Relaxed structures from a DFT study of S on As's site at the antiphase boundary on (110) in GaAs (F-43m); after sliding sideways from the ideal structure

They can include metastable forms, forms that only their symmetry keeps from distorting, and reference structures, such as a clean host or a free molecule. Many lattices were held, and may come from another functional. Learned potentials proposed many of the starting structures, and made any amorphous part.

A periodic cell with the fault and a point defect at one site (107 As, 108 Ga and 1 S atoms, charge +1), relaxed in r2SCAN:
216
Lattice="0 11.3437 0 -12.0318 0 0 0 0 36.1827" pbc="T T T"
As -8.021 4.411 0.949
As -4.01 4.412 0.949
As 0 4.412 0.949
As -8.021 10.084 0.95
As -4.01 10.083 0.949
As 0 10.084 0.95
Ga -10.027 2.995 0.962
Ga -6.016 2.995 0.961
Ga -2.005 2.996 0.961
Ga -10.027 8.668 0.961
Ga -6.016 8.667 0.961
Ga -2.005 8.667 0.961
Ga -8.022 0.158 2.946
Ga -4.01 0.157 2.946
Ga 0 0.158 2.946
Ga -8.022 5.83 2.945
Ga -4.01 5.83 2.945
Ga 0 5.83 2.946
As -10.027 1.574 2.977
As -6.016 1.573 2.975
As -2.006 1.574 2.975
As -10.027 7.247 2.975
As -6.016 7.246 2.975
As -2.005 7.247 2.975
As -8.021 4.424 4.949
As -4.011 4.426 4.95
As 0 4.425 4.95
Ga -10.027 3.016 4.976
Ga -6.016 3.015 4.971
Ga -2.006 3.016 4.971
Ga -10.026 8.687 4.972
Ga -6.017 8.687 4.973
Ga -2.005 8.688 4.973
As -8.022 10.098 4.952
As -4.011 10.096 4.95
As 0.001 10.098 4.952
As -6.015 1.494 6.942
As -2.006 1.494 6.943
As -10.027 7.164 6.943
As -6.017 7.164 6.944
As -2.004 7.165 6.944
Ga -8.021 0.04 7.045
Ga -4.011 0.038 7.043
Ga -0.001 0.04 7.045
As -10.027 1.494 6.951
Ga -8.022 5.709 7.042
Ga -4.011 5.711 7.043
Ga 0 5.709 7.043
Ga -8.019 4.207 8.934
Ga -4.011 4.213 8.936
Ga -0.003 4.207 8.934
Ga -8.022 9.88 8.934
Ga -4.011 9.88 8.933
Ga 0 9.879 8.933
As -6.013 2.752 9.046
As -2.008 2.753 9.046
As -10.027 8.424 9.045
As -6.017 8.426 9.046
As -2.005 8.426 9.046
As -10.027 2.756 9.056
Ga -10.027 1.226 11.017
Ga -6.013 1.228 11.004
Ga -2.01 1.229 11.005
As -8.022 5.496 11.035
As -4.011 5.504 11.038
As 0 5.497 11.035
Ga -10.027 6.907 11.007
Ga -6.019 6.912 11.012
Ga -2.003 6.912 11.012
As -8.021 11.165 11.038
As -4.011 11.155 11.041
As -0.002 11.166 11.038
As -10.027 2.69 13.028
As -6.011 2.674 13.007
As -2.012 2.674 13.007
Ga -8.011 4.091 13.026
Ga -4.012 4.098 13.031
Ga -0.012 4.091 13.026
As -10.028 8.347 13.016
As -6.028 8.345 13.027
As -1.995 8.345 13.028
Ga -12.024 9.774 13.04
Ga -8.03 9.774 13.041
Ga -4.012 9.755 13.043
Ga -10.028 1.245 15.004
Ga -6.006 1.263 15.015
Ga -2.017 1.263 15.015
As -12.015 5.497 15.036
As -8.039 5.498 15.035
As -4.011 5.51 15.038
Ga -10.027 6.939 15.029
Ga -6.019 6.924 15.037
Ga -2.003 6.924 15.038
As -4.012 11.178 15.041
As -8.018 11.197 15.06
As -0.006 11.197 15.059
S -10.026 2.678 17.041
As -6.018 2.66 17.042
As -2.005 2.66 17.042
Ga -7.99 4.113 17.042
Ga -4.011 4.114 17.043
Ga -0.031 4.111 17.042
As -10.027 8.347 17.043
As -6.017 8.347 17.041
As -2.005 8.346 17.042
Ga -8.022 9.76 17.042
Ga -4.011 9.767 17.043
Ga 0 9.76 17.042
As -12.014 5.498 19.048
As -8.039 5.499 19.048
As -4.011 5.512 19.046
Ga -6.019 6.926 19.046
Ga -2.003 6.925 19.047
As -8.017 11.198 19.024
As -4.011 11.18 19.043
As -0.006 11.198 19.024
Ga -10.028 1.243 19.083
Ga -6.006 1.265 19.07
Ga -2.017 1.265 19.07
Ga -10.027 6.94 19.057
Ga -12.023 9.777 21.044
Ga -8.03 9.776 21.044
Ga -4.011 9.757 21.041
As -10.027 2.692 21.055
As -6.011 2.677 21.077
As -2.012 2.676 21.077
Ga -8.011 4.094 21.057
Ga -4.011 4.101 21.053
Ga -0.012 4.093 21.058
As -6.027 8.348 21.056
As -1.995 8.347 21.056
As -10.027 8.35 21.068
As -8.022 5.499 23.049
As -4.011 5.506 23.046
As 0 5.5 23.049
As -8.021 11.168 23.046
As -4.011 11.158 23.044
As -0.002 11.169 23.046
Ga -10.027 1.23 23.067
Ga -6.013 1.231 23.08
Ga -2.01 1.231 23.08
Ga -10.027 6.91 23.078
Ga -6.019 6.914 23.072
Ga -2.003 6.915 23.072
As -10.026 2.759 25.028
As -6.013 2.755 25.038
As -2.008 2.756 25.038
As -10.026 8.428 25.039
As -6.016 8.429 25.038
As -2.005 8.43 25.038
Ga -8.019 4.21 25.15
Ga -4.011 4.216 25.148
Ga -0.002 4.21 25.15
Ga -8.021 9.883 25.151
Ga -4.011 9.883 25.152
Ga 0.001 9.883 25.151
Ga -8.02 0.044 27.039
Ga -4.01 0.043 27.041
Ga 0 0.044 27.038
Ga -8.021 5.713 27.041
Ga -4.01 5.715 27.04
Ga 0 5.713 27.04
As -10.026 1.498 27.133
As -6.015 1.498 27.142
As -2.006 1.498 27.142
As -10.026 7.167 27.141
As -6.017 7.168 27.14
As -2.004 7.168 27.14
Ga -10.026 3.019 29.109
Ga -6.015 3.019 29.114
Ga -2.005 3.019 29.114
As -8.021 4.428 29.134
As -4.01 4.429 29.134
As 0 4.428 29.133
Ga -10.026 8.691 29.112
Ga -6.016 8.69 29.112
Ga -2.004 8.691 29.112
As -8.021 10.101 29.132
As -4.01 10.1 29.133
As 0.001 10.101 29.131
Ga -8.021 0.161 31.138
Ga -4.01 0.16 31.138
Ga 0.001 0.161 31.137
As -10.026 1.577 31.106
As -6.015 1.576 31.109
As -2.005 1.577 31.109
Ga -8.021 5.833 31.138
Ga -4.01 5.833 31.138
Ga 0.001 5.833 31.138
As -10.026 7.249 31.108
As -6.016 7.249 31.108
As -2.004 7.249 31.108
Ga -10.026 2.998 33.122
Ga -6.015 2.996 33.124
Ga -2.005 2.998 33.123
As -8.02 4.413 33.134
As -4.01 4.413 33.134
As 0 4.413 33.133
Ga -10.026 8.67 33.123
Ga -6.016 8.668 33.124
Ga -2.005 8.669 33.123
As -8.021 10.085 33.134
As -4.011 10.084 33.134
As 0.001 10.086 33.133
Ga -8.021 0.16 35.133
Ga -4.01 0.16 35.133
Ga 0 0.161 35.133
As -10.026 1.578 35.133
As -6.016 1.577 35.133
As -2.005 1.577 35.133
Ga -8.021 5.832 35.133
Ga -4.01 5.832 35.133
Ga 0 5.833 35.133
As -10.026 7.249 35.133
As -6.016 7.249 35.133
As -2.005 7.249 35.133
